Relaxed structures: P63/m Si3N4(10-10) on P21/c LaTaO4(100)

2 cells of Si3N4(10-10) on 1 of LaTaO4(100), with [0001] along [010]; the film is strained by +2.7% and −4.2% in the plane and +0.0% along its normal. The learned potential PET-MAD placed the film on the substrate, for up to three pairs of terminations. DFT then relaxed up to 6 Å on each side of the interface, with the rest of the substrate held and the rest of the film rigid, and the same atoms of each slab alone.

The interface (12 La, 48 N, 48 O, 36 Si and 12 Ta atoms), relaxed in r2SCAN+rVV10:
156
Lattice="5.5612 0 0 0 7.7989 0 0 0 53.76" pbc="T T F"
O 0.044 1.826 6.638
O 2.738 5.723 6.638
O 2.841 1.549 6.954
O 5.502 5.449 6.953
La 4.105 3.585 7.25
La 4.237 7.484 7.257
Ta 1.314 1.712 8.065
Ta 1.468 5.61 8.066
O 1.811 3.674 8.159
O 0.972 7.573 8.156
O 5.115 2.254 9.086
O 3.227 6.155 9.088
O 2.341 1.475 9.797
O 0.441 5.376 9.798
O 4.637 0.027 10.688
Ta 4.073 1.917 10.707
O 3.706 3.927 10.689
Ta 4.27 5.817 10.708
La 1.271 0.104 12.017
O 5.506 2.197 11.968
La 1.509 4.004 12.017
O 2.836 6.096 11.968
O 2.873 1.884 12.31
O 5.469 5.783 12.31
O 0.092 0.253 14.061
O 2.689 4.153 14.061
La 4.052 2.033 14.354
O 0.056 3.839 14.402
La 4.29 5.932 14.354
O 2.725 7.739 14.402
Ta 1.301 0.177 15.665
O 1.86 2.111 15.671
Ta 1.479 4.077 15.665
O 0.921 6.011 15.671
O 5.09 0.714 16.515
O 3.252 4.613 16.515
O 0.471 3.814 17.322
O 2.31 7.713 17.322
Ta 4.082 0.451 18.171
O 3.702 2.416 18.166
Ta 4.26 4.35 18.171
O 4.64 6.316 18.166
O 5.506 0.688 19.434
O 2.836 4.587 19.434
La 1.509 2.494 19.483
La 1.271 6.394 19.483
O 2.873 0.375 19.776
O 5.469 4.274 19.776
O 2.689 2.643 21.527
O 0.092 6.543 21.527
La 4.052 0.524 21.82
La 4.29 4.423 21.82
O 0.056 2.33 21.869
O 2.725 6.23 21.869
O 1.86 0.612 23.127
Ta 1.318 6.491 23.142
Ta 1.443 2.523 23.158
O 0.943 4.475 23.222
O 5.107 6.965 23.929
O 2.916 2.913 24.478
O 2.516 6.159 24.577
O 0.234 2.273 24.73
O 4.634 4.558 25.519
Ta 4.307 6.5 25.706
Ta 4.28 2.562 25.862
O 3.88 0.693 26.002
La 1.477 4.568 26.135
O 0.379 6.635 26.595
O 3.053 6.066 27.041
O 2.776 2.915 27.39
O 5.461 2.872 27.426
La 2.022 0.22 27.728
Si 5.369 3.013 29.108
Si 2.625 3.062 29.111
N 5.319 4.688 29.535
N 3.82 7.239 29.464
N 1.229 2.157 29.567
N 3.979 2.208 29.643
N 2.521 4.702 29.558
N 1.062 7.174 29.618
Si 3.92 5.655 30.029
Si 1.128 5.576 30.131
Si 3.936 0.686 30.572
Si 1.147 0.695 30.654
N 2.555 0.779 31.592
N 5.309 0.782 31.59
N 3.937 5.641 31.822
N 1.151 5.593 31.872
Si 2.554 5.653 32.841
Si 5.313 5.652 32.845
Si 2.545 0.87 33.299
Si 5.317 0.87 33.302
N 1.15 1.74 33.773
N 3.931 1.739 33.786
N 2.546 4.219 33.844
N 5.32 4.219 33.846
N 2.542 7.042 33.914
N 5.319 7.043 33.914
Si 1.152 3.365 34.364
Si 3.933 3.365 34.364
Si 2.539 6.86 35.642
Si 5.32 6.86 35.642
N 1.151 3.163 36.085
N 3.932 3.163 36.085
N 1.149 6.002 36.15
N 3.93 6.002 36.15
N 2.538 0.673 36.297
N 5.319 0.673 36.297
Si 1.148 1.558 36.754
Si 3.929 1.558 36.754
Si 1.15 4.557 37.123
Si 3.931 4.557 37.123
N 2.54 4.569 38.108
N 5.321 4.569 38.108
N 1.149 1.754 38.474
N 3.93 1.754 38.474
Si 2.54 1.771 39.46
Si 5.32 1.771 39.46
Si 2.542 4.768 39.827
Si 5.322 4.768 39.827
N 1.151 5.656 40.279
N 3.932 5.656 40.279
N 2.542 0.325 40.437
N 5.323 0.325 40.437
N 2.539 3.165 40.501
N 5.319 3.165 40.501
Si 1.152 7.264 40.944
Si 3.933 7.264 40.944
Si 2.539 2.961 42.222
Si 5.32 2.961 42.222
N 1.149 2.107 42.735
N 3.93 2.107 42.735
N 1.15 7.064 42.671
N 3.931 7.064 42.671
N 2.538 4.571 42.869
N 5.319 4.571 42.869
Si 1.148 5.454 43.321
Si 3.929 5.454 43.321
Si 1.149 0.665 43.702
Si 3.93 0.665 43.702
N 2.54 0.704 44.693
N 5.32 0.704 44.693
N 1.149 5.591 45.049
N 3.929 5.591 45.049
Si 2.539 5.796 46.037
Si 5.319 5.796 46.037
Si 2.538 0.701 46.445
Si 5.319 0.701 46.445
N 1.148 1.683 46.893
N 3.928 1.683 46.893
Si 1.149 3.309 46.959
Si 3.93 3.309 46.959
N 2.539 4.184 46.952
N 5.32 4.184 46.952
N 2.534 7.017 47.124
N 5.315 7.017 47.124

The strained slab of P63/m Si3N4(10-10) alone (48 N and 36 Si atoms), relaxed in r2SCAN+rVV10:
84
Lattice="5.5612 0 0 0 7.7989 0 0 0 30.72" pbc="T T F"
N 1.154 7.083 6.528
N 3.934 7.082 6.528
N 1.153 2.107 6.665
N 3.934 2.107 6.665
Si 2.544 2.986 6.728
Si 5.324 2.986 6.728
N 2.544 4.614 6.778
N 5.324 4.614 6.778
Si 1.153 5.615 7.2
Si 3.934 5.615 7.2
Si 1.154 0.495 7.598
Si 3.934 0.494 7.598
N 2.544 0.75 8.592
N 5.324 0.75 8.592
N 1.153 5.604 8.96
N 3.934 5.604 8.96
Si 2.544 5.652 9.945
Si 5.324 5.652 9.945
Si 2.544 0.867 10.319
Si 5.324 0.867 10.319
N 1.153 1.75 10.784
N 3.934 1.75 10.784
N 2.544 4.214 10.925
N 5.325 4.214 10.925
N 2.543 7.054 10.981
N 5.324 7.054 10.981
Si 1.154 3.358 11.432
Si 3.935 3.358 11.432
Si 2.541 6.854 12.71
Si 5.322 6.854 12.71
N 1.153 3.156 13.153
N 3.933 3.156 13.153
N 1.151 5.995 13.218
N 3.932 5.995 13.218
N 2.54 0.666 13.364
N 5.321 0.666 13.364
Si 1.15 1.552 13.822
Si 3.931 1.552 13.822
Si 1.152 4.55 14.191
Si 3.933 4.55 14.191
N 2.542 4.563 15.176
N 5.323 4.563 15.176
N 1.151 1.747 15.542
N 3.932 1.747 15.542
Si 2.542 1.764 16.528
Si 5.322 1.764 16.528
Si 2.544 4.761 16.895
Si 5.324 4.761 16.895
N 1.153 5.649 17.347
N 3.933 5.649 17.347
N 2.544 0.319 17.505
N 5.325 0.319 17.505
N 2.541 3.158 17.569
N 5.321 3.158 17.569
Si 1.154 7.257 18.012
Si 3.935 7.257 18.012
Si 2.541 2.954 19.29
Si 5.322 2.954 19.29
N 1.152 7.057 19.739
N 3.933 7.057 19.739
N 1.151 2.101 19.803
N 3.932 2.101 19.803
N 2.54 4.564 19.937
N 5.321 4.564 19.937
Si 1.15 5.447 20.389
Si 3.931 5.447 20.389
Si 1.151 0.658 20.77
Si 3.932 0.658 20.77
N 2.542 0.698 21.761
N 5.322 0.698 21.761
N 1.151 5.585 22.117
N 3.931 5.585 22.117
Si 2.541 5.79 23.105
Si 5.322 5.79 23.105
Si 2.54 0.694 23.513
Si 5.321 0.694 23.513
N 1.15 1.676 23.961
N 3.93 1.676 23.961
Si 1.151 3.302 24.027
Si 3.932 3.302 24.027
N 2.541 4.177 24.02
N 5.322 4.177 24.02
N 2.536 7.01 24.192
N 5.317 7.01 24.192
